Relaxed surfaces of Tb2Tc3Ga (R-3m)

Miller indices refer to the conventional cell with roughly a = 5.3 Å, c = 13.5 Å. A slab's termination, or an adsorbate's site, needn't be the most stable one. Unless it was free, the lattice is the bulk crystal's, which may come from another functional.

A (0001) slab with N added as an adsorbate (4 Ga, 1 N, 8 Tb and 12 Tc atoms), relaxed in RPBE with the first 15 atoms held:
25
Lattice="5.3625 0 0 0 9.2881 0 0 0 24.5183" pbc="T T F"
Ga 0 0.016 6.506
Tb 2.681 1.565 7.026
Tb 0 6.194 7.082
Tc 0 1.576 8.691
Tc 1.369 3.898 8.735
Tc 3.993 3.898 8.735
Tc 2.681 6.185 8.749
Tc 1.313 8.5 8.717
Tc 4.049 8.5 8.717
Tb 2.681 1.56 10.355
Tb 0 6.17 10.398
Ga 0 3.113 11.003
Ga 2.681 7.723 11.015
Tb 2.681 4.666 11.62
Tb 0 9.276 11.664
Tc 3.896 7.053 13.234
Tc 2.684 0.045 13.312
Tc 1.372 2.318 13.336
Tc 4.049 2.276 13.321
Tc 0.134 4.599 13.268
Tc 1.318 6.913 13.31
N 5.104 6.267 14.604
Tb 3.186 4.759 14.989
Tb 0.013 9.06 15.029
Ga 2.735 1.537 15.532

A (0001) slab with N added as an adsorbate (4 Ga, 1 N, 8 Tb and 12 Tc atoms), relaxed in RPBE with the first 15 atoms held:
25
Lattice="5.3625 0 0 0 9.2881 0 0 0 24.5183" pbc="T T F"
Ga 0 0.016 6.506
Tb 2.681 1.565 7.026
Tb 0 6.194 7.082
Tc 0 1.576 8.691
Tc 1.369 3.898 8.735
Tc 3.993 3.898 8.735
Tc 2.681 6.185 8.749
Tc 1.313 8.5 8.717
Tc 4.049 8.5 8.717
Tb 2.681 1.56 10.355
Tb 0 6.17 10.398
Ga 0 3.113 11.003
Ga 2.681 7.723 11.015
Tb 2.681 4.666 11.62
Tb 0 9.276 11.664
Tc 2.681 0.03 13.32
Tc 1.367 2.311 13.321
Tc 3.995 2.311 13.321
Tc 0 4.528 13.281
Tc 1.37 6.999 13.283
Tc 3.993 6.999 13.283
N 0 6.113 14.54
Tb 2.681 4.729 14.954
Tb 0 9.23 15.017
Ga 2.681 1.572 15.538

A (0001) slab with O added as an adsorbate (4 Ga, 1 O, 8 Tb and 12 Tc atoms), relaxed in RPBE with the first 15 atoms held:
25
Lattice="5.3625 0 0 0 9.2881 0 0 0 24.5183" pbc="T T F"
Ga 0 0.016 6.506
Tb 2.681 1.565 7.026
Tb 0 6.194 7.082
Tc 0 1.576 8.691
Tc 1.369 3.898 8.735
Tc 3.993 3.898 8.735
Tc 2.681 6.185 8.749
Tc 1.313 8.5 8.717
Tc 4.049 8.5 8.717
Tb 2.681 1.56 10.355
Tb 0 6.17 10.398
Ga 0 3.113 11.003
Ga 2.681 7.723 11.015
Tb 2.681 4.666 11.62
Tb 0 9.276 11.664
Tc 0.116 4.539 13.249
Tc 2.702 0.022 13.316
Tc 1.408 2.344 13.304
Tc 4.028 2.299 13.295
Tc 1.329 6.935 13.33
Tc 3.919 7.058 13.259
O 5.085 6.089 14.654
Tb 0.056 0.036 14.996
Tb 3.134 4.724 14.958
Ga 2.739 1.589 15.519

A (0001) slab with O added as an adsorbate (4 Ga, 1 O, 8 Tb and 12 Tc atoms), relaxed in RPBE with the first 15 atoms held:
25
Lattice="5.3625 0 0 0 9.2881 0 0 0 24.5183" pbc="T T F"
Ga 0 0.016 6.506
Tb 2.681 1.565 7.026
Tb 0 6.194 7.082
Tc 0 1.576 8.691
Tc 1.369 3.898 8.735
Tc 3.993 3.898 8.735
Tc 2.681 6.185 8.749
Tc 1.313 8.5 8.717
Tc 4.049 8.5 8.717
Tb 2.681 1.56 10.355
Tb 0 6.17 10.398
Ga 0 3.113 11.003
Ga 2.681 7.723 11.015
Tb 2.681 4.666 11.62
Tb 0 9.276 11.664
Tc 2.681 0.011 13.309
Tc 1.366 2.322 13.307
Tc 3.996 2.322 13.307
Tc 0 4.545 13.28
Tc 1.383 6.993 13.279
Tc 3.979 6.993 13.279
O 0 6.164 14.617
Tb 2.681 4.621 14.927
Tb 0 0.001 14.996
Ga 2.681 1.54 15.517

A (0001) slab with O added as an adsorbate (4 Ga, 1 O, 8 Tb and 12 Tc atoms), relaxed in RPBE with the first 15 atoms held:
25
Lattice="5.3625 0 0 0 9.2881 0 0 0 24.5183" pbc="T T F"
Ga 0 0.016 6.506
Tb 2.681 1.565 7.026
Tb 0 6.194 7.082
Tc 0 1.576 8.691
Tc 1.369 3.898 8.735
Tc 3.993 3.898 8.735
Tc 2.681 6.185 8.749
Tc 1.313 8.5 8.717
Tc 4.049 8.5 8.717
Tb 2.681 1.56 10.355
Tb 0 6.17 10.398
Ga 0 3.113 11.003
Ga 2.681 7.723 11.015
Tb 2.681 4.666 11.62
Tb 0 9.276 11.664
Tc 5.239 4.639 13.217
Tc 2.663 0.091 13.332
Tc 1.316 2.348 13.282
Tc 4.002 2.353 13.298
Tc 4.105 6.87 13.36
Tc 1.532 7.146 13.354
Tb 2.54 4.617 14.918
O 0.194 7.159 14.906
Tb 5.347 0.029 15.102
Ga 2.648 1.601 15.51

A (0001) slab (4 Ga, 8 Tb and 12 Tc atoms), relaxed in RPBE with the first 15 atoms held:
24
Lattice="5.3625 0 0 0 9.2881 0 0 0 24.5183" pbc="T T F"
Ga 0 0.016 6.506
Tb 2.681 1.565 7.026
Tb 0 6.194 7.082
Tc 0 1.576 8.691
Tc 1.369 3.898 8.735
Tc 3.993 3.898 8.735
Tc 2.681 6.185 8.749
Tc 1.313 8.5 8.717
Tc 4.049 8.5 8.717
Tb 2.681 1.56 10.355
Tb 0 6.17 10.398
Ga 0 3.113 11.003
Ga 2.681 7.723 11.015
Tb 2.681 4.666 11.62
Tb 0 9.276 11.664
Tc 1.367 2.338 13.3
Tc 3.995 2.338 13.3
Tc 0 4.655 13.265
Tc 1.314 6.944 13.28
Tc 4.049 6.943 13.28
Tc 2.681 9.278 13.322
Tb 2.682 4.657 14.931
Tb 0 9.273 14.989
Ga 2.681 1.539 15.512
